Relaxed structures from a DFT study of interstitial Cl in amorphous In-Ga-Zn oxide (In:Ga:Zn = 2:3:1)

They can include metastable forms and reference structures, such as a clean host or a free molecule. Learned potentials proposed many of the starting structures, and made any amorphous part.

A periodic cell (ClGa36In24O102Zn12, charge -1), relaxed in r2SCAN:
175
Lattice="13.0269 0 0 0 13.0269 0 0 0 13.0269" pbc="T T T"
Zn 2.441 1.895 0.011
O 0.776 0.625 0.104
O 6.498 6.295 0.147
Ga 9.523 8.812 0.129
Ga 3.779 9.751 0.183
Ga 9.884 0.036 0.32
O 11.242 9.635 0.266
O 3.29 0.216 0.592
O 3.177 8.023 0.632
O 5.46 10.68 0.555
Ga 1.905 11.985 0.731
O 8.442 12.051 0.839
In 4.497 4.068 0.979
O 6.07 2.647 1.105
Ga 4.835 12.393 1.092
Zn 6.736 9.289 1.248
In 10.042 3.226 1.257
O 0.516 6.338 1.326
O 2.576 3.387 1.399
Ga 12.574 4.699 1.447
O 12.093 2.813 1.514
O 3.264 10.969 1.797
O 0.389 11.697 1.762
O 9.401 8.183 1.871
O 10.659 0.4 1.959
Ga 6.671 6.336 1.976
In 12.695 0.749 2.054
In 12.272 10.023 2.063
O 10.802 5.059 2.253
Zn 3.85 7.228 2.281
O 6.113 0.031 2.399
O 5.86 7.972 2.402
Ga 7.666 11.967 2.516
Ga 6.741 1.824 2.594
O 5.264 5.226 2.575
O 8.552 2.476 2.665
O 8.192 5.655 2.664
Ga 9.842 6.61 2.822
O 7.467 10.161 2.938
Ga 2.207 4.133 3.027
O 0.789 9.051 3.014
Cl 1.858 1.112 3.132
O 2.709 5.921 3.127
O 0.429 4.447 3.249
In 0.915 6.986 3.329
O 10.725 10.24 3.427
Ga 9.076 9.386 3.632
In 2.519 10.301 3.603
O 3.499 8.433 3.805
O 11.949 6.734 3.924
O 8.41 12.805 3.928
In 10.154 0.927 3.998
Zn 5.484 9.233 3.99
O 6.126 2.813 4.081
In 8.115 4.018 4.082
O 12.206 12.956 4.157
O 3.452 3.491 4.291
Ga 5.006 4.587 4.322
O 9.491 7.705 4.345
In 11.74 4.609 4.378
O 4.556 10.863 4.526
O 11.146 2.598 4.666
Zn 11.41 11.3 4.937
O 9.736 4.942 5.012
Zn 11.453 8.149 5.071
O 1.427 11.126 5.141
O 6.635 5.125 5.163
In 0.896 0.108 5.415
O 8.671 10.103 5.431
O 3.228 0.409 5.544
O 8.486 2.352 5.51
Ga 3.372 7.602 5.473
Ga 3.095 2.224 5.591
O 4.276 5.884 5.633
O 1.456 7.242 5.599
Ga 4.612 12.276 5.652
O 5.363 8.247 5.782
O 6.234 0.104 5.926
In 8.102 12.097 5.938
O 10.171 12.624 5.907
O 1.287 2.127 5.994
Zn 9.236 6.493 6
O 11.978 9.76 6.047
In 6.553 2.16 6.164
Ga 6.162 6.585 6.246
In 10.14 3.186 6.458
O 12.106 4.375 6.615
O 3.048 9.083 6.623
In 1.073 9.81 6.728
O 4.506 2.694 6.798
O 10.881 7.236 6.77
O 7.762 7.398 6.781
O 1.967 4.546 6.911
Ga 7.955 9.198 6.881
Ga 0.56 3.369 7.122
Ga 4.774 9.613 7.106
O 6.54 10.332 7.144
Ga 1.42 6.292 7.178
O 12.893 12.792 7.242
Ga 11.093 0.083 7.409
O 4.347 11.533 7.425
In 3.997 4.82 7.559
O 9.399 4.726 7.755
O 10.743 1.796 7.886
O 5.884 5.745 7.894
In 11.06 8.979 7.933
O 3.037 6.671 8.039
O 7.062 2.768 8.145
O 8.121 12.572 8.086
In 11.263 5.744 8.225
O 9.11 9.544 8.313
O 1.567 11.135 8.359
O 13.022 9.084 8.46
Zn 6.182 11.836 8.457
Ga 4.5 1.927 8.614
O 0.251 6.403 8.552
O 2.885 0.932 8.676
Ga 3.12 12.084 8.702
O 4.83 8.859 8.847
O 11.087 11.787 8.774
O 0.402 2.892 8.876
Ga 8.169 4.044 8.922
Ga 12.979 11.802 9.009
O 5.598 0.594 9.117
O 4.054 3.577 9.254
In 7.61 1.143 9.537
Ga 3.569 7.663 9.464
In 9.122 11.337 9.546
Zn 11.089 2.614 9.588
Ga 6.339 6.368 9.558
O 10.748 7.4 9.556
Ga 1.486 1.634 9.651
Ga 0.41 7.824 9.764
O 9.135 2.738 9.929
O 11.425 4.656 10.009
O 7.162 7.931 10.09
O 0.483 0.175 10.157
O 7.586 5.205 10.23
Zn 9.093 8.246 10.213
O 6.769 10.856 10.16
O 2.131 8.489 10.271
Ga 5.897 9.282 10.342
O 3.407 11.339 10.303
O 4.631 6.372 10.366
Ga 1.947 10.354 10.745
O 0.048 10.666 10.671
O 10.002 9.964 10.905
O 8.51 12.789 10.932
In 3.392 4.351 11.045
O 1.626 5.444 11.006
In 0.134 3.919 11.056
O 6.963 2.384 11.222
O 1.846 2.609 11.197
O 11.898 2.191 11.265
In 11.23 6.29 11.456
O 12.927 7.567 11.505
Ga 12.594 0.603 11.744
Ga 8.666 2.868 11.719
O 4.759 8.883 11.725
Ga 11.546 10.564 11.707
Zn 8.056 5.858 12.147
O 9.491 7.263 12.076
O 4.251 2.812 12.247
In 7.21 11.558 12.156
O 11.268 12.381 12.237
Zn 4.86 7.038 12.36
Ga 5.781 1.82 12.453
O 5.829 0.038 12.624
O 2.166 10.51 12.575
O 9.095 4.338 12.694
O 12.159 4.849 12.653
In 1.631 6.754 12.678
O 3.66 5.553 12.808
O 7.879 9.551 12.776
O 9.405 1.73 12.927

A periodic cell (ClGa36In24O102Zn12, charge -1), relaxed in HSE06:
175
Lattice="13.0269 0 0 0 13.0269 0 0 0 13.0269" pbc="T T T"
Zn 2.452 1.864 0.017
O 0.786 0.635 0.105
Ga 9.524 8.812 0.13
O 6.518 6.34 0.157
Ga 3.767 9.73 0.208
Ga 9.912 0.054 0.331
O 11.238 9.647 0.255
O 3.3 0.175 0.636
O 3.172 7.984 0.62
O 5.434 10.684 0.585
Ga 1.92 11.942 0.767
O 8.455 12.087 0.818
In 4.483 4.047 0.981
O 6.047 2.643 1.097
Ga 4.883 12.411 1.069
In 10.012 3.245 1.269
O 0.523 6.318 1.333
Zn 6.744 9.326 1.265
O 2.586 3.364 1.411
O 12.05 2.818 1.502
Ga 12.55 4.698 1.45
O 0.362 11.703 1.733
O 3.206 10.887 1.817
O 9.411 8.183 1.863
O 10.683 0.394 1.97
In 12.708 0.763 2.029
Ga 6.648 6.35 1.983
In 12.269 10.029 2.048
O 10.786 5.081 2.255
Zn 3.831 7.212 2.288
O 6.147 0.049 2.381
O 5.856 7.993 2.417
Ga 7.708 11.998 2.506
Ga 6.735 1.851 2.595
O 5.238 5.235 2.564
O 8.52 2.528 2.651
O 8.162 5.675 2.683
Ga 9.806 6.609 2.808
O 7.533 10.197 2.907
Ga 2.188 4.118 3.028
O 0.757 9.041 3.013
Cl 1.84 1.105 3.134
O 2.682 5.903 3.128
O 0.406 4.391 3.229
In 0.918 6.985 3.326
O 10.745 10.254 3.421
Ga 9.102 9.404 3.63
In 2.493 10.269 3.627
O 3.465 8.405 3.824
O 8.443 12.837 3.924
In 10.22 0.89 4.009
O 12.007 6.692 3.972
Zn 5.423 9.2 4.008
O 6.11 2.82 4.086
In 8.104 4.028 4.097
O 12.227 12.951 4.163
O 3.44 3.489 4.292
Ga 4.991 4.59 4.317
O 9.537 7.721 4.327
In 11.741 4.601 4.383
O 4.539 10.849 4.533
O 11.113 2.602 4.666
Zn 11.441 11.282 4.95
O 9.734 4.945 5.006
O 6.618 5.145 5.14
Zn 11.483 8.118 5.083
O 1.414 11.117 5.147
In 0.907 0.105 5.417
O 8.652 10.119 5.422
O 3.24 0.407 5.524
O 8.453 2.399 5.526
Ga 3.356 7.588 5.502
Ga 3.103 2.219 5.587
O 4.264 5.867 5.643
O 1.463 7.218 5.616
Ga 4.616 12.265 5.652
O 5.326 8.23 5.803
O 6.242 0.096 5.903
In 8.118 12.113 5.92
O 10.185 12.619 5.909
O 1.3 2.117 5.997
Zn 9.242 6.51 5.979
O 11.993 9.736 6.058
In 6.542 2.15 6.167
Ga 6.155 6.583 6.244
In 10.124 3.196 6.451
O 12.11 4.363 6.611
O 3.031 9.084 6.637
O 7.756 7.415 6.733
In 1.069 9.822 6.749
O 4.508 2.687 6.802
O 10.881 7.22 6.78
O 1.97 4.532 6.947
Ga 7.951 9.211 6.875
Ga 0.56 3.357 7.118
Ga 4.757 9.608 7.123
Ga 1.424 6.274 7.19
O 6.522 10.313 7.152
O 12.894 12.8 7.23
Ga 11.105 0.104 7.402
O 4.342 11.536 7.426
In 4 4.822 7.568
O 9.415 4.718 7.769
O 10.738 1.811 7.868
O 5.881 5.756 7.893
In 11.063 8.948 7.931
O 3.04 6.664 8.046
O 7.077 2.766 8.142
O 8.116 12.565 8.065
In 11.271 5.734 8.226
O 9.13 9.556 8.286
O 1.553 11.158 8.342
O 0.246 6.425 8.547
O 13.007 9.103 8.474
Zn 6.188 11.827 8.46
Ga 4.493 1.928 8.616
O 2.885 0.937 8.685
Ga 3.109 12.089 8.696
O 11.093 11.836 8.781
O 0.393 2.879 8.866
Ga 8.177 4.041 8.928
O 4.817 8.87 8.865
Ga 12.976 11.815 9.012
O 5.607 0.606 9.096
O 4.064 3.582 9.259
In 7.609 1.148 9.52
Ga 3.567 7.662 9.465
In 9.14 11.349 9.512
Ga 1.479 1.639 9.649
Zn 11.096 2.623 9.576
Ga 6.339 6.372 9.557
O 10.747 7.395 9.551
Ga 0.413 7.838 9.761
O 9.139 2.737 9.933
O 11.445 4.669 10.012
O 7.163 7.937 10.077
O 0.489 0.179 10.158
O 7.583 5.208 10.222
Zn 9.099 8.259 10.216
O 6.76 10.851 10.172
O 2.13 8.501 10.251
O 3.378 11.354 10.297
O 4.637 6.386 10.363
Ga 5.893 9.278 10.358
O 0.048 10.679 10.677
Ga 1.942 10.356 10.756
O 10.008 9.989 10.877
O 8.506 12.79 10.885
O 1.629 5.419 11.035
In 0.126 3.916 11.074
In 3.381 4.318 11.052
O 11.914 2.189 11.25
O 6.977 2.373 11.222
O 1.838 2.609 11.191
In 11.246 6.305 11.444
O 12.944 7.556 11.499
Ga 12.61 0.609 11.743
Ga 8.676 2.857 11.719
O 4.77 8.885 11.75
Ga 11.539 10.584 11.701
Zn 8.06 5.862 12.148
O 9.509 7.269 12.069
In 7.247 11.571 12.135
O 4.239 2.777 12.244
O 11.278 12.397 12.239
Ga 5.787 1.821 12.442
Zn 4.861 7.026 12.355
O 5.852 0.036 12.602
O 2.174 10.502 12.576
O 9.07 4.327 12.703
O 12.156 4.869 12.651
In 1.622 6.727 12.687
O 3.686 5.516 12.792
O 7.895 9.581 12.783
O 9.425 1.738 12.932

A periodic cell (Ga36In24O102Zn12), relaxed in r2SCAN:
174
Lattice="13.0269 0 0 0 13.0269 0 0 0 13.0269" pbc="T T T"
O 9.513 1.726 0.037
O 0.758 0.549 0.062
O 6.567 6.434 0.096
Ga 9.542 8.773 0.207
Ga 3.856 9.724 0.176
O 11.241 9.635 0.385
O 5.522 10.63 0.52
Ga 9.948 0.052 0.582
O 3.222 8.004 0.57
O 3.259 0.211 0.715
Ga 1.912 11.969 0.845
O 8.454 12.082 0.911
In 4.31 3.922 1.111
Ga 4.828 12.34 1.058
O 5.985 2.53 1.193
Zn 6.776 9.217 1.223
In 9.984 3.371 1.31
O 2.414 3.128 1.384
O 0.654 6.318 1.392
O 12.055 2.907 1.464
Ga 12.643 4.749 1.455
O 3.358 10.938 1.794
In 12.747 0.945 1.911
Ga 6.613 6.268 1.922
O 9.375 8.182 1.933
O 0.454 11.776 1.993
O 10.779 0.343 2.237
O 10.843 5.141 2.24
Zn 3.848 7.325 2.246
In 12.359 10.011 2.176
O 5.856 7.929 2.395
O 6.019 12.944 2.385
O 5.364 5.026 2.507
Ga 7.562 11.879 2.524
O 8.169 5.609 2.587
Ga 6.675 1.694 2.674
O 8.53 2.511 2.684
Ga 9.761 6.571 2.833
O 0.871 8.938 2.998
O 7.476 10.081 2.967
Ga 1.816 3.121 3.11
O 2.999 5.893 3.18
O 0.503 4.405 3.262
O 1.116 1.399 3.366
In 1.094 6.799 3.418
In 2.58 10.239 3.545
O 10.753 10.315 3.47
Ga 9.134 9.361 3.656
O 3.555 8.441 3.85
O 8.139 12.884 3.904
In 9.757 1.163 4.004
O 12.137 6.602 4.035
Zn 5.546 9.207 4.006
In 7.841 4.075 4.084
O 6.154 2.626 4.156
O 3.31 3.41 4.25
Ga 4.399 5.021 4.157
In 11.731 4.548 4.343
O 9.6 7.675 4.354
O 4.624 10.832 4.546
O 11.196 2.512 4.65
O 9.648 4.891 4.931
O 6.338 5.252 4.987
O 1.511 11.178 4.969
In 1.161 0.2 5.103
Zn 11.559 7.984 5.121
Zn 11.229 11.229 5.108
O 3.32 0.484 5.237
O 8.712 10.099 5.441
O 8.495 2.373 5.516
O 1.468 7.287 5.63
Ga 3.343 7.729 5.564
Ga 4.617 12.285 5.597
Ga 3.195 2.261 5.679
O 4.09 5.973 5.774
O 9.97 12.723 5.758
O 5.307 8.284 5.851
In 7.989 12.065 5.935
O 12.448 12.58 5.934
O 6.183 0.106 6.05
Zn 9.215 6.439 5.985
O 11.996 9.622 6.066
O 1.406 2.063 6.158
In 6.548 2.155 6.195
Ga 6.109 6.597 6.233
In 10.155 3.203 6.433
O 12.109 4.362 6.609
In 1.012 9.976 6.607
O 7.74 7.407 6.698
O 2.97 9.194 6.71
O 10.827 7.19 6.8
O 4.529 2.704 6.888
Ga 7.953 9.199 6.892
O 1.937 4.579 7.037
Ga 11.167 0.109 7.127
Ga 0.561 3.362 7.137
Ga 4.752 9.68 7.129
O 6.546 10.377 7.135
Ga 1.455 6.348 7.219
O 4.28 11.591 7.391
In 3.989 4.857 7.657
O 10.926 1.776 7.772
O 9.423 4.715 7.753
O 5.897 5.758 7.893
In 11.073 8.921 7.947
O 1.242 11.651 7.912
O 8.11 12.589 8.081
O 7.118 2.762 8.16
In 11.283 5.732 8.236
O 3.025 6.707 8.151
O 9.13 9.559 8.3
O 0.181 6.689 8.459
O 11.191 11.846 8.522
Zn 6.155 11.876 8.479
Ga 2.921 12.112 8.536
O 12.977 9.438 8.639
O 2.858 0.963 8.666
Ga 4.486 1.922 8.69
O 0.342 2.859 8.888
O 4.84 8.906 8.854
Ga 8.222 4.025 8.951
O 5.599 0.61 9.188
Ga 12.905 11.494 9.178
O 4.117 3.59 9.318
Zn 11.178 2.558 9.518
Ga 3.6 7.719 9.543
In 9.206 11.402 9.456
In 7.616 1.145 9.553
Ga 1.414 1.568 9.634
Ga 6.368 6.377 9.557
O 10.771 7.43 9.574
Ga 0.369 7.959 9.794
O 9.219 2.701 9.919
O 11.479 4.675 10.012
O 0.336 0.127 10.083
O 7.201 7.948 10.068
O 3.126 11.339 10.121
O 7.621 5.213 10.218
O 6.773 10.887 10.171
Zn 9.122 8.304 10.256
O 2.112 8.513 10.312
Ga 5.941 9.296 10.338
O 4.666 6.383 10.391
O 10.099 10.043 10.814
Ga 1.925 10.301 10.914
O 0.05 10.69 10.903
O 8.578 12.8 10.896
O 1.649 5.406 10.982
In 0.149 3.892 11.08
In 3.422 4.326 11.092
O 1.833 2.537 11.164
O 11.876 2.187 11.275
O 7.071 2.345 11.309
In 11.258 6.301 11.452
O 12.943 7.594 11.529
O 4.72 8.877 11.648
Ga 12.543 0.573 11.715
Ga 8.814 2.766 11.736
Ga 11.487 10.595 11.863
Zn 8.077 5.833 12.117
O 9.53 7.279 12.095
In 7.293 11.596 12.146
O 4.26 2.763 12.271
Zn 4.847 6.997 12.369
O 11.256 12.397 12.4
Ga 5.826 1.809 12.504
O 5.806 0.002 12.584
O 9.158 4.328 12.632
O 12.268 4.932 12.657
In 1.634 6.699 12.666
O 2.219 10.525 12.673
O 7.959 9.586 12.784
Zn 2.471 1.782 12.912
O 3.651 5.48 12.866
